Relaxed crystal structures

BaNdMn2O6 (P4/mmm), relaxed in r2SCAN:
{"group": "P4/mmm", "cell": {"a": 3.881, "c": 7.766}, "sites": [["Ba", "1a", 0, 0, 0], ["Nd", "1b", 0, 0, 0.5], ["Mn", "2h", 0.5, 0.5, 0.2536], ["O", "1c", 0.5, 0.5, 0], ["O", "1d", 0.5, 0.5, 0.5], ["O", "4i", 0, 0.5, 0.2724]]}

Ba4Mn3O9 (Imm2), relaxed in r2SCAN:
{"group": "Imm2", "cell": {"a": 5.852, "b": 7.973, "c": 10.124}, "sites": [["Ba", "2a", 0, 0, 0.365], ["Ba", "2b", 0, 0.5, 0.3167], ["Ba", "4d", 0, 0.2531, 0.6741], ["Mn", "2a", 0, 0, 0.0118], ["Mn", "4d", 0, 0.3358, 0.0084], ["O", "4d", 0, 0.1995, 0.1581], ["O", "8e", 0.2224, 0.2008, 0.9356], ["O", "2b", 0, 0.5, 0.8596], ["O", "4c", 0.7233, 0, 0.5834]]}

Mn7O12 (P-1), relaxed in r2SCAN:
{"group": "P-1", "cell": {"a": 5.934, "b": 5.674, "c": 7.445, "alpha": 79.01, "beta": 102.9, "gamma": 61.47}, "sites": [["Mn", "1c", 0, 0.5, 0], ["Mn", "2i", 0.0131, 0.1552, 0.3314], ["Mn", "2i", 0.0146, 0.6655, 0.3315], ["Mn", "2i", 0.4406, 0.752, 0.1128], ["O", "2i", 0.2181, 0.1787, 0.9339], ["O", "2i", 0.2189, 0.6357, 0.9335], ["O", "2i", 0.2078, 0.3276, 0.272], ["O", "2i", 0.2188, 0.8193, 0.2902], ["O", "2i", 0.1923, 1.0021, 0.612], ["O", "2i", 0.1987, 0.4957, 0.6134]]}
